Relaxed structures from a DFT study of interstitial C near the interface of SiO2 on the polar faces of 4H-SiC

They can include metastable forms and reference structures, such as a clean host or a free molecule. Learned potentials proposed many of the starting structures, and made any amorphous part.

A periodic cell (C92H8O63Si120, net moment 2 μB), relaxed in r2SCAN:
283
Lattice="11.0972 0 0 -0.4268 11.089 0 -0.8096 0.6209 25.9901" pbc="T T T"
C 4.065 4.614 0.506
C 4.931 1.616 0.633
C 3.174 7.602 0.611
C 10.852 0.089 0.742
C 7.963 1.019 0.715
C 1.888 2.361 0.741
C 0.973 5.281 0.709
C 6.16 6.841 0.684
C 8.277 9.005 0.679
C 2.319 10.538 0.738
C 10.017 3.031 0.766
C 7.035 3.868 0.758
C 9.184 6.046 0.796
C 0.184 8.266 0.782
C 5.305 9.794 0.763
Si 3.626 2.876 1.224
Si 2.755 5.832 1.157
Si 6.598 2.153 1.328
Si 5.743 5.108 1.283
Si 7.855 7.3 1.334
Si 4.88 8.063 1.316
Si 1.896 8.795 1.322
Si 7.035 10.299 1.251
Si 4.035 11.02 1.342
Si 1.46 0.639 1.358
Si 0.608 3.558 1.364
Si 8.74 4.296 1.37
Si -0.224 6.564 1.417
Si 9.984 9.477 1.355
Si 9.635 1.343 1.473
C 3.62 2.874 3.148
C 2.751 5.819 3.111
C 1.469 0.643 3.239
C 6.597 2.127 3.215
C 0.62 3.586 3.243
C 8.736 4.333 3.243
C 5.731 5.087 3.181
C 7.876 7.295 3.217
C 4.88 8.046 3.199
C 1.906 8.779 3.211
C 10 9.496 3.238
C 7.036 10.287 3.172
C 4.036 11.01 3.221
C 9.603 1.363 3.309
C -0.221 6.548 3.27
Si 6.173 0.404 3.84
Si 3.185 1.153 3.837
Si 5.312 3.362 3.825
Si 2.341 4.101 3.805
Si 7.44 5.57 3.84
Si 4.45 6.315 3.808
Si 1.497 7.047 3.834
Si 6.593 8.546 3.821
Si 3.607 9.28 3.845
Si 0.21 1.871 3.9
Si 8.301 2.609 3.87
Si 10.445 4.82 3.873
Si 9.582 7.779 3.871
Si 0.619 9.999 3.858
Si 8.727 10.727 3.879
C 6.172 0.391 5.733
C 3.184 1.144 5.738
C 5.315 3.354 5.726
C 2.343 4.098 5.716
C 7.443 5.569 5.733
C 4.455 6.314 5.714
C 1.493 7.045 5.731
C 6.591 8.539 5.723
C 3.607 9.272 5.738
C 0.2 1.871 5.775
C 8.3 2.607 5.75
C 10.44 4.825 5.752
C 9.584 7.78 5.755
C 0.621 9.998 5.752
C 8.726 10.73 5.761
Si 5.731 5.083 6.349
Si 1.48 0.637 6.377
Si 9.579 1.371 6.373
Si 6.591 2.113 6.357
Si 3.614 2.865 6.367
Si 0.636 3.605 6.361
Si 8.728 4.335 6.363
Si 2.762 5.816 6.368
Si -0.217 6.551 6.359
Si 7.864 7.301 6.353
Si 4.885 8.037 6.357
Si 1.908 8.768 6.372
Si 10.01 9.504 6.382
Si 7.017 10.254 6.381
Si 4.037 10.994 6.364
C 9.575 1.369 8.248
C 6.59 2.105 8.236
C 0.639 3.606 8.236
C 8.73 4.332 8.245
C 5.727 5.082 8.235
C -0.212 6.554 8.238
C 7.861 7.305 8.231
C 1.473 0.634 8.261
C 3.614 2.855 8.268
C 2.758 5.814 8.268
C 4.887 8.031 8.254
C 1.907 8.766 8.264
C 10.008 9.506 8.266
C 7.016 10.258 8.274
C 4.036 10.983 8.254
Si 10.042 3.083 8.849
Si 6.991 3.831 8.839
Si 9.163 6.089 8.824
Si 7.871 0.898 8.914
Si 4.899 1.609 8.894
Si 1.893 2.366 8.88
Si 4.034 4.586 8.907
Si 1.054 5.319 8.905
Si 6.163 6.799 8.886
Si 3.188 7.536 8.911
Si 0.196 8.274 8.891
Si 8.293 9.021 8.894
Si 5.312 9.751 8.902
Si 2.332 10.494 8.89
Si -0.67 11.237 8.89
C 10.061 3.075 10.716
C 6.984 3.825 10.698
C 9.163 6.098 10.675
C 7.869 0.912 10.838
C 4.906 1.592 10.797
C 1.88 2.363 10.765
C 4.035 4.578 10.825
C 1.053 5.319 10.821
C 6.163 6.792 10.787
C 3.191 7.534 10.822
C 0.19 8.272 10.784
C 8.287 9.022 10.789
C 5.316 9.745 10.804
C 2.327 10.496 10.779
C -0.684 11.242 10.78
Si 8.737 4.332 11.108
Si 3.6 2.82 11.344
Si 1.455 0.636 11.377
Si 5.769 5.056 11.421
Si -0.256 6.54 11.403
Si 7.878 7.277 11.387
Si 1.895 8.777 11.409
Si 10.003 9.515 11.39
Si 7.015 10.261 11.439
Si 4.033 10.954 11.443
Si 9.586 1.407 11.45
Si 6.585 2.155 11.477
Si 0.628 3.599 11.465
Si 2.755 5.811 11.482
Si 4.902 8.027 11.457
C 8.755 4.326 12.832
C 3.524 2.553 13.14
C 1.417 0.608 13.236
C 5.846 5.094 13.309
C -0.282 6.526 13.31
C 7.904 7.266 13.284
C 1.871 8.803 13.282
C 9.991 9.529 13.261
C 7.013 10.275 13.332
C 9.591 1.441 13.432
C 0.605 3.619 13.441
C 2.76 5.895 13.397
C 4.925 8.027 13.395
C 4.046 10.887 13.367
C 6.589 2.193 13.458
Si 7.67 5.445 13.807
Si 3.122 0.932 13.884
Si 8.376 2.873 13.9
Si 10.214 4.781 13.864
Si 4.555 6.295 13.949
Si 1.408 7.113 13.91
Si 9.586 7.799 13.857
Si 0.576 10.007 13.884
Si 8.722 10.766 13.933
Si 6.154 0.416 13.985
Si 0.239 1.863 13.99
Si 6.657 8.516 13.962
Si 3.567 9.169 14.018
C 3.673 3.372 14.284
Si 5.505 3.533 14.253
Si 2.135 4.368 14.293
C 8.763 4.415 15.154
H 1.26 7.245 15.356
O 2.958 0.909 15.525
O 9.523 7.936 15.49
O 0.62 10.188 15.535
O 6.021 0.408 15.603
O 0.454 1.66 15.648
O 4.777 6.23 15.582
O 6.974 8.556 15.598
O 3.334 8.949 15.642
O 8.724 10.511 15.567
O 5.933 3.857 15.822
O 1.602 4.764 15.806
Si 8.471 9 16.137
Si 1.525 0.518 16.203
H 8.742 4.461 16.24
Si 5.186 5.05 16.629
H 10.423 1.851 17.111
Si 3.112 8.315 17.132
Si 6.222 0.769 17.152
Si 2.32 5.234 17.187
O 2.463 6.836 17.206
O 7.476 1.773 17.287
O 3.783 4.534 17.258
O 4.895 1.514 17.736
O 8.72 8.956 17.708
O 1.64 0.462 17.808
O 4.582 8.242 17.78
O 6.082 5.566 17.862
O 6.091 10.457 17.917
O 10.04 1.654 17.977
O 2.148 9.206 18.078
Si 8.587 2.19 18.383
O 8.601 3.814 18.539
O 1.521 4.691 18.479
O 8.882 6.492 18.728
Si 5.576 9.121 18.679
Si 1.483 10.399 18.945
Si 8.369 8.012 18.967
Si 4.554 2.264 19.138
O 6.768 8.139 19.145
O 2.986 2.626 19.281
O 5.448 3.562 19.401
Si 5.811 5.135 19.427
Si 8.643 5.097 19.528
O 0.069 10.058 19.638
Si 1.896 3.719 19.729
O 8.157 1.457 19.765
H 4.757 5.94 20.041
O 4.791 9.597 19.992
O 0.535 3.005 20.243
O 2.48 10.775 20.186
O 4.988 1.215 20.282
O 7.199 5.267 20.25
O 9.081 8.601 20.276
O 9.787 4.872 20.64
Si 4.036 10.833 20.678
Si -0.988 9.717 20.813
O 2.466 4.608 20.986
Si 8.663 1.175 21.269
Si -0.533 3.617 21.313
O 9.259 11.003 21.308
O 9.499 2.49 21.729
O 1.056 6.694 21.758
O -0.207 9.041 22.063
O 7.347 0.934 22.201
Si 1.638 5.249 22.227
O 4.492 10.723 22.228
O 0.373 4.241 22.528
Si 0.192 7.645 22.748
Si 5.625 11.537 23.07
O 9.959 6.806 23.19
O 2.496 5.534 23.567
O 5.247 1.59 23.85
O 1.13 7.919 24.046
O 8.837 4.449 24.083
O 4.067 3.69 24.203
O 2.627 1.558 24.345
O 9.78 2.019 24.301
O 5.077 5.966 24.304
O 3.937 8.159 24.252
O 6.675 8.228 24.26
O 2.399 10.097 24.321
O 8.707 10.362 24.312
O 6.158 10.634 24.285
O 0.003 11.214 24.314
Si 9.591 5.87 24.453
Si 3.672 5.166 24.62
Si 4.069 2.197 24.742
Si 5.322 7.492 24.806
Si 2.444 8.542 24.753
Si 7.315 9.653 24.816
Si 1.503 11.296 24.886
Si 9.636 11.608 24.868
Si 8.808 3.107 25.028
O 7.462 2.116 25.307
O -0.094 5.653 25.268
O 8.545 6.75 25.337
H 1 2.994 25.636
H 6.256 4.479 25.654
H -0.645 8.839 25.677
H 4.463 10.424 25.661

A periodic cell (C92H8O63Si120, charge -1, net moment 1 μB), relaxed in r2SCAN:
283
Lattice="11.0972 0 0 -0.4268 11.089 0 -0.8096 0.6209 25.9901" pbc="T T T"
C 4.062 4.638 0.478
C 4.929 1.635 0.614
C 3.173 7.627 0.598
C 10.849 0.105 0.732
C 7.962 1.036 0.702
C 1.882 2.381 0.722
C 7.034 3.889 0.741
C 0.971 5.3 0.7
C 6.162 6.862 0.667
C 8.279 9.021 0.676
C 2.316 10.558 0.722
C 10.01 3.049 0.752
C 9.183 6.065 0.788
C 0.181 8.285 0.774
C 5.305 9.812 0.75
Si 2.754 5.857 1.142
Si 3.622 2.899 1.203
Si 7.036 10.316 1.243
Si 1.457 0.659 1.347
Si 6.598 2.173 1.311
Si 5.741 5.131 1.266
Si 7.855 7.318 1.332
Si 4.881 8.082 1.306
Si 1.893 8.816 1.313
Si 4.034 11.039 1.327
Si 0.6 3.576 1.351
Si 8.737 4.317 1.362
Si -0.226 6.583 1.414
Si 9.984 9.495 1.356
Si 9.634 1.36 1.465
C 3.616 2.901 3.121
C 2.75 5.851 3.087
C 1.465 0.665 3.222
C 6.6 2.149 3.192
C 0.609 3.607 3.222
C 8.736 4.359 3.229
C 5.732 5.114 3.159
C 7.877 7.317 3.213
C 4.883 8.066 3.185
C 1.901 8.804 3.197
C 10.001 9.518 3.236
C 7.04 10.306 3.159
C 4.036 11.03 3.199
C 9.607 1.382 3.296
C -0.222 6.571 3.266
Si 6.176 0.424 3.819
Si 3.182 1.173 3.811
Si 5.314 3.389 3.797
Si 2.326 4.138 3.77
Si 7.438 5.592 3.837
Si 4.449 6.337 3.801
Si 1.496 7.074 3.832
Si 6.593 8.568 3.819
Si 3.605 9.294 3.826
Si 0.213 1.894 3.897
Si 8.311 2.633 3.851
Si 10.443 4.843 3.873
Si 9.582 7.803 3.876
Si 0.621 10.026 3.861
Si 8.728 10.749 3.879
C 6.178 0.411 5.702
C 3.184 1.169 5.698
C 8.323 2.637 5.717
C 5.319 3.383 5.682
C 2.315 4.154 5.653
C 7.442 5.594 5.729
C 4.456 6.336 5.708
C 1.491 7.079 5.729
C 6.592 8.563 5.72
C 3.605 9.279 5.705
C 0.209 1.897 5.773
C 10.439 4.852 5.752
C 9.585 7.808 5.757
C 0.625 10.032 5.756
C 8.728 10.755 5.761
Si 6.617 2.143 6.298
Si 3.58 2.927 6.267
Si 4.035 10.997 6.31
Si 1.494 0.671 6.392
Si 9.587 1.397 6.377
Si 0.64 3.634 6.367
Si 8.728 4.359 6.367
Si 5.73 5.099 6.351
Si 2.759 5.845 6.367
Si -0.216 6.579 6.368
Si 7.866 7.324 6.36
Si 4.885 8.06 6.36
Si 1.911 8.8 6.381
Si 10.015 9.534 6.393
Si 7.016 10.279 6.384
C 6.629 2.129 8.15
C 3.561 2.942 8.09
C 0.647 3.63 8.248
C 8.726 4.352 8.247
C 5.73 5.096 8.242
C -0.212 6.584 8.245
C 7.864 7.329 8.236
C 4.041 10.979 8.172
C 1.499 0.674 8.286
C 9.585 1.393 8.252
C 2.76 5.843 8.268
C 4.89 8.059 8.259
C 1.917 8.806 8.276
C 10.018 9.539 8.277
C 7.018 10.281 8.282
Si 4.864 1.675 8.57
Si 9.162 6.106 8.834
Si 7.87 0.925 8.911
Si 1.945 2.411 8.918
Si 10.046 3.11 8.855
Si 6.982 3.828 8.852
Si 4.029 4.581 8.91
Si 1.058 5.345 8.913
Si 6.164 6.818 8.895
Si 3.19 7.563 8.918
Si 0.208 8.306 8.903
Si 8.301 9.046 8.907
Si 5.306 9.791 8.915
Si 2.367 10.541 8.922
Si -0.646 11.272 8.912
C 4.541 1.967 10.221
C 10.049 3.099 10.72
C 6.975 3.801 10.722
C 9.161 6.108 10.687
C 7.898 0.92 10.838
C 4.029 4.63 10.845
C 1.051 5.346 10.827
C 6.172 6.809 10.795
C 3.192 7.569 10.83
C 0.203 8.301 10.796
C 8.303 9.042 10.804
C 5.314 9.768 10.835
C 2.373 10.538 10.831
C -0.643 11.272 10.806
C 1.886 2.423 10.852
Si 8.723 4.34 11.134
Si 1.502 0.691 11.43
Si 5.761 5.067 11.415
Si -0.253 6.563 11.406
Si 7.884 7.293 11.399
Si 1.91 8.808 11.437
Si 10.023 9.546 11.406
Si 9.61 1.424 11.462
C 4.984 1.556 11.51
Si 3.614 2.888 11.514
Si 0.601 3.626 11.48
Si 2.763 5.846 11.48
Si 4.905 8.041 11.474
Si 7.022 10.279 11.452
Si 6.697 2.138 11.645
Si 4.052 10.912 11.663
C 8.741 4.328 12.864
C 1.498 0.681 13.295
C 5.818 5.067 13.309
C -0.282 6.541 13.309
C 7.905 7.269 13.299
C 1.882 8.793 13.32
C 10.025 9.56 13.28
C 7.028 10.273 13.348
C 0.563 3.637 13.436
C 2.773 5.862 13.392
C 4.919 8.037 13.431
C 9.606 1.451 13.452
C 6.695 2.18 13.566
C 3.553 2.962 13.599
C 4.016 10.91 13.563
Si 7.643 5.436 13.828
Si 10.209 4.807 13.873
Si 4.546 6.284 13.95
Si 1.419 7.074 13.921
Si 9.6 7.818 13.862
Si 0.629 10.049 13.907
Si 8.739 10.778 13.947
Si 6.185 0.404 14.044
Si 3.178 1.16 14.025
Si 0.242 1.879 14.009
Si 8.399 2.89 13.979
Si 5.345 3.407 14.038
Si 6.662 8.517 13.977
Si 2.237 4.202 14.11
Si 3.552 9.18 14.108
C 8.773 4.45 15.193
H 1.251 7.154 15.37
O 9.537 7.948 15.499
O 4.75 6.165 15.593
O 6.983 8.556 15.617
O 0.663 10.21 15.561
O 8.734 10.517 15.585
O 2.952 1.019 15.663
O 0.423 1.661 15.681
O 5.544 3.649 15.674
O 1.891 4.54 15.716
O 3.298 8.869 15.713
O 5.657 11.433 15.664
Si 8.479 9.005 16.145
Si 1.519 0.543 16.251
H 8.774 4.52 16.277
Si 5.152 4.928 16.571
H 10.402 1.768 17.096
Si 2.349 5.128 17.149
Si 6.221 0.727 17.202
O 2.397 6.741 17.209
Si 3.06 8.22 17.18
O 7.442 1.774 17.344
O 3.835 4.555 17.439
O 6.22 5.322 17.721
O 8.724 8.954 17.722
O 4.882 1.454 17.779
O 4.531 8.16 17.843
O 1.197 11.508 17.859
O 10.021 1.564 17.965
O 6.069 10.407 17.974
O 2.093 9.114 18.126
Si 8.602 2.163 18.393
O 1.464 4.551 18.38
O 8.694 3.785 18.536
O 8.929 6.486 18.729
Si 5.554 9.052 18.7
Si 8.37 7.992 18.964
Si 1.463 10.34 18.97
O 6.761 8.06 19.112
Si 4.549 2.207 19.175
O 2.983 2.577 19.322
Si 5.857 5.044 19.309
O 5.469 3.484 19.456
Si 8.682 5.08 19.507
Si 1.868 3.675 19.689
O 0.043 10.027 19.665
O 8.163 1.455 19.785
H 4.808 5.922 19.82
O 4.799 9.519 20.04
O 0.519 2.967 20.248
O 7.215 5.228 20.179
O 2.475 10.692 20.213
O 4.971 1.147 20.315
O 9.034 8.598 20.296
O 9.798 4.868 20.652
Si 4.031 10.76 20.705
Si 10.077 9.703 20.831
O 2.425 4.633 20.906
Si 8.658 1.174 21.288
Si -0.532 3.604 21.318
O 9.246 10.998 21.333
O 9.493 2.49 21.749
O 1.042 6.704 21.741
O -0.235 9.039 22.084
O 7.336 0.93 22.209
Si 1.637 5.255 22.183
O 4.496 10.671 22.256
O 0.39 4.235 22.518
Si 0.188 7.643 22.748
Si 5.614 11.529 23.073
O 9.954 6.802 23.182
O 2.52 5.538 23.508
O 5.228 1.592 23.826
O 1.137 7.915 24.036
O 8.829 4.461 24.072
O 4.081 3.706 24.189
O 3.935 8.179 24.241
O 6.675 8.251 24.243
O 2.62 1.578 24.331
O 9.777 2.035 24.299
O 5.081 5.989 24.283
O 2.384 10.112 24.301
O 8.705 10.377 24.304
O 6.159 10.658 24.307
O -0.002 11.234 24.301
Si 9.583 5.879 24.449
Si 3.675 5.184 24.591
Si 4.064 2.213 24.728
Si 2.442 8.56 24.744
Si 5.323 7.513 24.793
Si 7.318 9.669 24.817
Si 1.497 11.315 24.873
Si 9.633 11.624 24.862
Si 8.8 3.122 25.02
O 7.453 2.133 25.292
O -0.099 5.669 25.259
O 8.54 6.766 25.328
H 0.989 3.012 25.617
H 6.259 4.503 25.637
H 4.465 10.439 25.649
H -0.654 8.858 25.669

A periodic cell (C92H8O63Si120, charge -2), relaxed in r2SCAN:
283
Lattice="11.0972 0 0 -0.4268 11.089 0 -0.8096 0.6209 25.9901" pbc="T T T"
C 4.053 4.646 0.492
C 4.925 1.642 0.631
C 3.163 7.638 0.614
C 7.952 1.05 0.724
C 1.875 2.392 0.74
C 0.963 5.311 0.715
C 6.15 6.873 0.688
C 8.269 9.036 0.694
C 2.309 10.571 0.742
C 10.841 0.12 0.751
C 10.001 3.062 0.768
C 7.023 3.899 0.763
C 9.174 6.076 0.804
C 0.174 8.299 0.79
C 5.296 9.824 0.77
Si 3.615 2.907 1.226
Si 2.745 5.867 1.164
Si 6.589 2.184 1.342
Si 5.731 5.14 1.291
Si 4.87 8.095 1.331
Si 1.886 8.83 1.338
Si 7.024 10.329 1.271
Si 1.45 0.672 1.372
Si 0.593 3.587 1.373
Si 8.726 4.327 1.386
Si -0.235 6.594 1.43
Si 7.845 7.33 1.352
Si 9.976 9.509 1.377
Si 4.027 11.051 1.355
Si 9.623 1.374 1.489
C 3.608 2.911 3.14
C 2.74 5.861 3.102
C 1.458 0.679 3.243
C 6.586 2.159 3.218
C 0.6 3.618 3.239
C 8.723 4.366 3.25
C 5.719 5.122 3.18
C 7.866 7.328 3.227
C 4.871 8.08 3.206
C 1.895 8.818 3.217
C 7.027 10.32 3.182
C 4.027 11.044 3.224
C 9.593 1.396 3.317
C -0.233 6.582 3.277
C 9.992 9.531 3.252
Si 3.175 1.187 3.848
Si 5.301 3.396 3.834
Si 2.32 4.146 3.799
Si 4.438 6.349 3.824
Si 1.486 7.086 3.85
Si 6.582 8.58 3.843
Si 6.163 0.438 3.861
Si 0.202 1.906 3.919
Si 8.29 2.641 3.89
Si 10.431 4.854 3.891
Si 7.426 5.602 3.858
Si 9.572 7.815 3.891
Si 3.598 9.315 3.864
Si 0.612 10.039 3.882
Si 8.717 10.761 3.903
C 6.165 0.423 5.74
C 3.178 1.183 5.731
C 5.302 3.389 5.715
C 2.309 4.159 5.679
C 7.427 5.603 5.742
C 4.443 6.349 5.72
C 1.48 7.093 5.738
C 6.582 8.574 5.735
C 3.601 9.308 5.744
C 0.195 1.909 5.786
C 8.292 2.639 5.757
C 10.424 4.863 5.761
C 9.573 7.82 5.766
C 0.616 10.045 5.769
C 8.717 10.765 5.776
Si 3.575 2.93 6.338
Si 1.486 0.688 6.412
Si 9.573 1.406 6.401
Si 6.578 2.146 6.384
Si 0.628 3.646 6.383
Si 8.711 4.366 6.384
Si 5.713 5.107 6.37
Si 2.745 5.856 6.381
Si -0.228 6.59 6.377
Si 7.853 7.333 6.373
Si 4.875 8.072 6.384
Si 1.904 8.815 6.4
Si 10.006 9.545 6.407
Si 7.006 10.289 6.415
Si 4.031 11.031 6.394
C 6.575 2.125 8.239
C 3.55 2.952 8.159
C 5.714 5.103 8.249
C -0.226 6.598 8.247
C 7.856 7.333 8.243
C 1.49 0.688 8.294
C 9.575 1.395 8.263
C 0.623 3.647 8.252
C 8.709 4.36 8.255
C 2.742 5.866 8.271
C 4.888 8.065 8.268
C 1.909 8.823 8.284
C 10.014 9.546 8.284
C 7.019 10.28 8.301
C 4.043 11.02 8.258
Si 9.151 6.109 8.835
Si 4.816 1.702 8.902
Si 1.924 2.428 8.923
Si 10.025 3.114 8.856
Si 6.958 3.825 8.858
Si 4.008 4.6 8.912
Si 1.041 5.36 8.91
Si 6.154 6.816 8.899
Si 3.186 7.582 8.919
Si 0.206 8.317 8.906
Si 8.3 9.047 8.915
Si 2.369 10.565 8.934
Si -0.646 11.282 8.916
Si 7.853 0.918 8.958
Si 5.313 9.802 8.959
C 4.397 2.017 10.558
C 10.013 3.104 10.717
C 6.973 3.772 10.713
C 9.16 6.098 10.685
C 1.776 2.488 10.837
C 3.971 4.727 10.829
C 1.027 5.372 10.824
C 6.19 6.738 10.794
C 3.189 7.597 10.829
C 0.214 8.303 10.796
C 8.34 9.007 10.807
C 5.403 9.582 10.845
C 2.408 10.534 10.824
C -0.57 11.26 10.805
C 8.081 0.84 10.852
C 5.465 1.1 10.871
Si 8.699 4.335 11.121
Si 1.556 0.71 11.403
Si 5.746 5.018 11.39
Si -0.265 6.576 11.399
Si 7.886 7.271 11.393
Si 1.918 8.825 11.426
Si 10.047 9.546 11.398
Si 7.066 10.236 11.445
Si 9.7 1.399 11.464
Si 6.807 2.039 11.5
Si 3.423 3.067 11.503
Si 0.528 3.666 11.464
Si 2.727 5.909 11.463
Si 4.934 7.95 11.477
Si 4.162 10.807 11.52
C 8.739 4.334 12.852
C 1.502 0.685 13.274
C 5.811 5.058 13.286
C -0.285 6.542 13.309
C 7.905 7.26 13.3
C 1.885 8.794 13.312
C 10.033 9.56 13.278
C 7.043 10.258 13.345
C 6.672 2.159 13.441
C 0.554 3.645 13.433
C 2.768 5.869 13.383
C 4.926 8.015 13.438
C 4.037 10.929 13.45
C 9.625 1.451 13.46
C 3.57 2.935 13.476
Si 7.633 5.429 13.815
Si 3.191 1.137 13.945
Si 8.382 2.875 13.926
Si 10.194 4.807 13.873
Si 4.547 6.271 13.939
Si 1.414 7.08 13.915
Si 9.6 7.818 13.854
Si 0.637 10.054 13.889
Si 8.747 10.778 13.937
Si 6.188 0.405 13.966
Si 0.252 1.883 14.005
Si 5.357 3.385 13.95
Si 6.666 8.51 13.974
Si 2.242 4.199 14.056
Si 3.566 9.192 14.056
C 8.739 4.429 15.178
H 1.244 7.153 15.366
O 9.547 7.948 15.494
O 0.694 10.221 15.545
O 6.08 0.389 15.601
O 2.997 1.031 15.597
O 5.499 3.579 15.606
O 4.766 6.121 15.582
O 6.993 8.555 15.621
O 8.746 10.521 15.581
O 0.466 1.672 15.681
O 1.985 4.478 15.687
O 3.327 8.897 15.682
Si 8.492 9.009 16.132
Si 1.573 0.553 16.216
H 8.728 4.485 16.264
Si 5.176 4.864 16.523
Si 6.222 0.733 17.145
H 10.413 1.713 17.077
Si 2.402 5.105 17.117
Si 3.08 8.214 17.133
O 2.444 6.719 17.158
O 7.444 1.776 17.328
O 3.88 4.527 17.443
O 6.272 5.239 17.658
O 8.758 8.96 17.709
O 4.888 1.449 17.756
O 4.542 8.158 17.82
O 1.264 11.501 17.828
O 10.025 1.523 17.947
O 6.073 10.405 17.909
O 2.093 9.079 18.093
O 1.5 4.549 18.35
Si 8.615 2.143 18.373
O 8.735 3.764 18.523
O 8.957 6.477 18.704
Si 5.58 9.052 18.654
Si 8.398 7.985 18.935
Si 1.491 10.321 18.935
O 6.788 8.056 19.062
Si 4.564 2.197 19.156
Si 5.883 5.018 19.25
O 3 2.575 19.321
O 5.49 3.466 19.45
Si 8.705 5.069 19.48
O 0.069 10.034 19.647
Si 1.886 3.68 19.671
H 4.839 5.919 19.728
O 8.171 1.447 19.772
O 4.858 9.521 20.013
O 7.23 5.22 20.133
O 0.53 2.977 20.22
O 2.512 10.655 20.178
O 4.986 1.136 20.295
O 9.061 8.584 20.272
O 9.804 4.863 20.644
Si 4.064 10.744 20.68
Si -0.999 9.697 20.809
O 2.43 4.641 20.893
Si 8.665 1.163 21.275
Si -0.52 3.598 21.301
O 9.252 10.984 21.311
O 9.514 2.474 21.732
O 1.042 6.697 21.748
O -0.222 9.033 22.067
O 7.344 0.93 22.202
Si 1.644 5.249 22.181
O 4.516 10.66 22.236
O 0.401 4.221 22.504
Si 0.191 7.642 22.754
Si 5.616 11.531 23.068
O 9.955 6.808 23.193
O 2.524 5.522 23.509
O 5.21 1.587 23.812
O 1.142 7.921 24.037
O 8.827 4.469 24.083
O 4.101 3.713 24.21
O 2.618 1.591 24.348
O 9.756 2.043 24.31
O 5.071 6.006 24.296
O 3.929 8.196 24.258
O 6.665 8.265 24.265
O 2.37 10.125 24.316
O 8.701 10.387 24.322
O 6.158 10.672 24.309
O -0.009 11.255 24.318
Si 9.578 5.888 24.465
Si 3.674 5.188 24.61
Si 4.068 2.217 24.744
Si 5.313 7.527 24.817
Si 2.435 8.574 24.764
Si 7.31 9.683 24.838
Si 1.49 11.331 24.897
Si 9.625 11.637 24.885
Si 8.787 3.133 25.04
O 7.435 2.152 25.309
O -0.103 5.683 25.27
O 8.53 6.771 25.34
H 0.982 3.022 25.635
H 6.247 4.508 25.659
H -0.659 8.875 25.686
H 4.457 10.453 25.668
